Relaxed structures: Y2Nb2C3

Films of Y2Nb2C3 were cut with (001) or (110) faces. Each has the bulk's composition, and bare surfaces. Indices refer to the conventional cell of the ordered crystal (C2/m). The in-plane lattice was held at the bulk's, and all atoms relaxed.

Y2Nb2C3 (C2/m), relaxed in PBEsol:
{"group": "C2/m", "cell": {"a": 11.602, "b": 3.374, "c": 5.74, "beta": 108.03}, "sites": [["C", "2a", 0, 0, 0], ["C", "4i", 0.2459, 0.5, 0.2689], ["Nb", "4i", 0.1484, 0, 0.336], ["Y", "4i", 0.1114, 0.5, 0.8372]]}

Y2Nb2C3 (C2/m), relaxed in r2SCAN+D3(BJ):
{"group": "C2/m", "cell": {"a": 11.667, "b": 3.393, "c": 5.768, "beta": 108.1}, "sites": [["C", "2a", 0, 0, 0], ["C", "4i", 0.2451, 0.5, 0.2693], ["Nb", "4i", 0.1481, 0, 0.3354], ["Y", "4i", 0.111, 0.5, 0.8355]]}

The (001) surface of Y2Nb2C3 (C2/m), 10.9 Å film, relaxed in r2SCAN:
14
Lattice="3.4065 -0.0001 0 -1.7031 5.8613 0 0 0 22.1243" pbc="T T F"
Nb 1.703 2.964 6.595
C 0 1.796 6.823
Y 0 5.742 7.436
C 1.703 4.071 8.274
Y 0 2.483 9.272
C 1.703 0.608 9.782
Nb 1.703 5.217 10.185
Nb 1.703 1.123 11.939
C 1.703 5.731 12.342
Y 0 3.856 12.852
C 1.703 2.269 13.85
Y 0 0.597 14.688
C 0 4.544 15.301
Nb 1.703 3.375 15.529

The (001) surface of Y2Nb2C3 (C2/m), 10.9 Å film, relaxed in PBEsol:
14
Lattice="3.3742 0 0 -1.6869 5.8011 0 0 0 22.1243" pbc="T T F"
Nb 1.687 2.931 6.616
C 0 1.755 6.861
Y 0 5.673 7.476
C 1.687 4.02 8.301
Y 0 2.451 9.277
C 1.687 0.611 9.791
Nb 1.687 5.157 10.194
Nb 1.687 1.118 11.93
C 1.687 5.664 12.334
Y 0 3.824 12.847
C 1.687 2.254 13.823
Y 0 0.601 14.649
C 0 4.519 15.263
Nb 1.687 3.343 15.508

The (001) surface of Y2Nb2C3 (C2/m), 10.9 Å film, relaxed in r2SCAN+D3(BJ):
14
Lattice="3.3944 -0.0001 0 -1.6971 5.8333 0 0 0 22.1243" pbc="T T F"
Nb 1.697 2.949 6.598
C 0 1.779 6.83
Y 0 5.709 7.442
C 1.697 4.046 8.281
Y 0 2.468 9.278
C 1.697 0.603 9.783
Nb 1.697 5.183 10.191
Nb 1.697 1.126 11.934
C 1.697 5.706 12.341
Y 0 3.841 12.846
C 1.697 2.263 13.844
Y 0 0.6 14.682
C 0 4.53 15.294
Nb 1.697 3.36 15.526

The (110) surface of Y2Nb2C3 (C2/m), 9.7 Å film, relaxed in r2SCAN:
21
Lattice="5.7966 -0.0123 0 -1.8253 5.8244 0 0 0 21.9591" pbc="T T F"
Y 4.591 0.79 6.547
C 0.763 2.02 7.106
Nb 2.493 3.186 7.427
C 3.84 4.9 7.639
Nb 1.397 0.507 8.26
C 3.336 1.686 8.51
Y -0.435 3.174 8.93
Y 2.584 5.486 9.759
C 0.644 1.123 10.165
Nb 2.596 2.234 10.491
C 3.976 3.821 10.98
Nb -0.441 5.419 11.468
C 3.336 0.706 11.794
Y -0.429 2.167 12.2
Y 2.59 4.479 13.029
C 0.644 0.143 13.449
Nb 2.583 1.322 13.699
C 4.112 2.741 14.32
Nb -0.338 4.468 14.532
C 1.391 5.634 14.853
Y 5.186 1.027 15.412

The (110) surface of Y2Nb2C3 (C2/m), 9.7 Å film, relaxed in PBEsol:
21
Lattice="5.7395 0 0 -1.7951 5.7687 0 0 0 21.9591" pbc="T T F"
Y 4.528 0.793 6.599
C 0.751 2.005 7.128
Nb 2.462 3.175 7.474
C 3.819 4.854 7.662
Nb 1.394 0.502 8.285
C 3.317 1.655 8.537
Y -0.439 3.139 8.947
Y 2.581 5.453 9.767
C 0.639 1.122 10.173
Nb 2.564 2.222 10.486
C 3.945 3.795 10.98
Nb -0.415 5.368 11.474
C 3.306 0.699 11.786
Y -0.431 2.136 12.192
Y 2.588 4.451 13.012
C 0.627 0.166 13.423
Nb 2.55 1.319 13.674
C 4.07 2.736 14.297
Nb -0.312 4.414 14.485
C 1.398 5.585 14.831
Y 5.156 1.028 15.36

The (110) surface of Y2Nb2C3 (C2/m), 9.7 Å film, relaxed in r2SCAN+D3(BJ):
21
Lattice="5.7677 -0.0032 0 -1.8072 5.8001 0 0 0 21.9591" pbc="T T F"
Y 4.561 0.793 6.551
C 0.757 2.012 7.106
Nb 2.479 3.183 7.432
C 3.829 4.886 7.642
Nb 1.395 0.503 8.263
C 3.321 1.686 8.518
Y -0.429 3.162 8.936
Y 2.577 5.47 9.761
C 0.639 1.119 10.165
Nb 2.58 2.234 10.492
C 3.962 3.813 10.98
Nb -0.424 5.394 11.467
C 3.324 0.71 11.795
Y -0.421 2.158 12.198
Y 2.585 4.467 13.023
C 0.642 0.142 13.441
Nb 2.568 1.325 13.696
C 4.095 2.739 14.317
Nb -0.323 4.446 14.527
C 1.399 5.617 14.853
Y 5.17 1.032 15.408
